Relaxed surfaces of Ba3Ta4O12 (Im-3m)

Miller indices refer to the conventional cell with roughly a = 8.2 Å. A slab's termination, or an adsorbate's site, needn't be the most stable one. Unless it was free, the lattice is the bulk crystal's, which may come from another functional.

A (100) slab with H added as an adsorbate (Ba6HO24Ta8), relaxed in r2SCAN with the first 19 atoms held:
39
Lattice="8.09 0 0 0 8.09 0 0 0 21.8983" pbc="T T F"
Ba 4.045 0 6.655
Ba 0 4.045 6.655
O 2.124 2.124 6.755
O 5.966 2.124 6.755
Ba 4.045 4.045 6.75
O 2.124 5.966 6.755
O 5.966 5.966 6.755
O 4.045 1.992 8.642
O 1.992 4.045 8.642
O 6.098 4.045 8.642
O 4.045 6.098 8.642
O 2.053 0 8.703
O 6.037 0 8.703
Ta 2.023 2.023 8.673
Ta 6.068 2.023 8.673
O 0 2.053 8.703
O 0 6.037 8.703
Ta 2.023 6.068 8.673
Ta 6.068 6.068 8.673
O 1.966 1.966 10.749
Ba 0.028 0.029 10.786
Ba 4.027 0.043 10.789
O 6.066 2.017 10.767
Ba 0.043 4.028 10.789
O 2.017 6.067 10.767
O 6.08 6.081 10.76
O 6.068 0.004 12.735
O 8.04 2.041 12.744
Ta 6.081 2.065 12.663
Ta 6.039 6.039 12.653
O 0.003 6.068 12.734
Ta 2.065 6.082 12.663
O 2.04 8.041 12.744
O 6.1 4.056 12.807
O 4.056 6.1 12.807
O 4.053 2.006 12.87
Ta 2.119 2.12 12.859
O 2.005 4.053 12.869
H 1.874 1.875 14.621

A (100) slab with CH3 added as an adsorbate (Ba6CH3O24Ta8), relaxed in r2SCAN with the first 19 atoms held:
42
Lattice="8.09 0 0 0 8.09 0 0 0 21.8983" pbc="T T F"
Ba 4.045 0 6.655
Ba 0 4.045 6.655
O 2.124 2.124 6.755
O 5.966 2.124 6.755
Ba 4.045 4.045 6.75
O 2.124 5.966 6.755
O 5.966 5.966 6.755
O 4.045 1.992 8.642
O 1.992 4.045 8.642
O 6.098 4.045 8.642
O 4.045 6.098 8.642
O 2.053 0 8.703
O 6.037 0 8.703
Ta 2.023 2.023 8.673
Ta 6.068 2.023 8.673
O 0 2.053 8.703
O 0 6.037 8.703
Ta 2.023 6.068 8.673
Ta 6.068 6.068 8.673
Ba 0.03 0.029 10.788
Ba 4.025 0.044 10.79
O 1.963 1.965 10.756
O 6.064 2.018 10.764
Ba 0.046 4.025 10.79
O 2.018 6.065 10.764
O 6.082 6.082 10.759
O 6.068 0.004 12.735
O 8.034 2.044 12.744
Ta 6.074 2.069 12.657
Ta 6.041 6.041 12.651
O 0.005 6.068 12.736
Ta 2.069 6.071 12.657
O 2.046 8.036 12.746
O 6.099 4.058 12.807
O 4.058 6.098 12.807
O 4.055 2.009 12.871
Ta 2.113 2.109 12.881
O 2.009 4.055 12.868
C 1.806 1.814 15.023
H 1.041 1.056 15.207
H 2.727 1.48 15.514
H 1.482 2.737 15.514
